Relaxed structures: In0.1875Al0.6875Ga0.125As0.5Sb0.5/InP on InP(001)

Each layer is strained to the substrate's lattice, and an alloy is one quasirandom cell.

Bulk In0.1875Al0.6875Ga0.125As0.5Sb0.5, strained in its (001) plane (11 Al, 8 As, 2 Ga, 3 In and 8 Sb atoms), relaxed in r2SCAN+rVV10:
32
Lattice="8.3226 0 0 0 8.3226 0 0 0 12.1389" pbc="T T T"
Al 4.123 0.12 0.633
Al 4.228 4.091 0.754
In 0.057 8.268 0.76
Al 8.21 4.197 0.881
Sb 2.098 4.139 2.35
As 6.181 4.218 2.258
Sb 6.124 8.267 2.311
Sb 2.219 0.045 2.445
Al 6.11 6.118 3.82
In 6.237 2.184 3.921
Al 2.23 6.225 3.933
Al 2.088 2.116 4.062
Sb 8.31 6.214 5.333
As 4.197 6.188 5.386
As 0.052 2.119 5.467
As 4.108 2.114 5.472
Al 4.234 8.3 6.727
Ga 8.256 0.069 6.828
Al 4.154 4.166 6.833
Al 0.027 4.09 6.934
As 6.211 4.216 8.186
As 6.207 8.27 8.189
Sb 2.108 0.016 8.324
As 2.133 4.127 8.278
Al 6.207 6.235 9.596
In 6.141 2.086 9.731
Al 2.097 6.095 9.73
Ga 2.191 2.199 9.833
Sb 8.277 6.105 11.214
Sb 0.059 2.195 11.341
Sb 4.184 6.228 11.308
As 4.106 2.141 11.386

A superlattice of the two layers (17 Al, 12 As, 2 Ga, 29 In, 24 P and 12 Sb atoms), relaxed in r2SCAN:
96
Lattice="8.3226 0 0 0 8.3226 0 0 0 35.8656" pbc="T T T"
Al 4.15 0.032 0.705
Al 4.22 4.161 0.799
Al 8.245 4.182 0.807
In 0.026 8.307 0.776
As 6.224 4.24 2.23
Sb 2.08 4.131 2.358
Sb 6.136 8.25 2.373
Sb 2.202 0.045 2.454
Al 6.14 6.091 3.84
In 6.24 2.214 3.905
Al 2.212 6.218 3.93
Al 2.092 2.117 4.064
As 4.195 6.18 5.37
Sb 8.32 6.206 5.359
As 0.052 2.12 5.461
As 4.115 2.116 5.462
Al 4.236 8.296 6.711
Ga 8.257 0.072 6.827
Al 4.153 4.164 6.824
Al 0.031 4.08 6.937
As 6.21 4.211 8.176
As 6.204 8.267 8.178
Sb 2.113 0.017 8.314
As 2.137 4.121 8.271
Al 6.206 6.232 9.579
In 6.145 2.081 9.72
Al 2.1 6.091 9.714
Ga 2.192 2.197 9.826
Sb 8.276 6.095 11.192
Sb 0.061 2.188 11.334
Sb 4.187 6.222 11.287
As 4.109 2.14 11.369
Al 4.117 0.116 12.741
Al 4.235 4.086 12.872
In 0.069 8.253 12.88
Al 8.204 4.195 13.004
As 6.177 4.202 14.389
Sb 6.12 8.262 14.407
Sb 2.103 4.143 14.455
Sb 2.23 0.035 14.564
Al 6.088 6.125 15.922
In 6.239 2.155 16.048
Al 2.242 6.214 16.055
Al 2.087 2.121 16.159
Sb 8.292 6.227 17.382
As 0.074 2.105 17.548
As 4.204 6.195 17.497
As 4.09 2.113 17.561
In 8.313 0.038 19.141
In 4.168 8.309 19.081
In 0.012 4.135 19.182
In 4.153 4.166 19.157
P 6.225 0.012 20.596
P 2.089 4.169 20.643
P 6.237 4.152 20.622
P 2.094 8.314 20.586
In 2.095 2.066 22.081
In 6.226 2.076 22.095
In 6.24 6.249 22.074
In 2.08 6.256 22.095
P 0.002 2.077 23.543
P 4.157 2.079 23.574
P 4.165 6.247 23.558
P 8.316 6.248 23.553
In 8.319 0.004 25.023
In 4.16 4.168 25.034
In 8.32 4.16 25.02
In 4.161 8.321 25.037
P 2.074 0.002 26.495
P 6.245 0.002 26.498
P 2.074 4.165 26.501
P 6.244 4.164 26.505
In 2.073 2.08 27.968
In 6.244 2.077 27.972
In 2.074 6.249 27.97
In 6.244 6.251 27.975
P 4.157 2.067 29.432
P 0 6.255 29.45
P 4.156 6.262 29.439
P 8.321 2.077 29.452
In 0.005 0.003 30.939
In 4.149 0.007 30.938
In 4.163 4.161 30.872
In 8.316 4.168 30.908
P 2.096 4.161 32.345
P 2.076 0.011 32.438
P 6.238 0.002 32.406
P 6.221 4.171 32.356
In 6.237 2.106 33.841
In 2.081 2.132 33.874
In 2.099 6.203 33.853
In 6.214 6.228 33.857
P 8.303 2.201 35.332
P 8.321 6.125 35.295
P 4.177 2.116 35.364
P 4.152 6.235 35.388
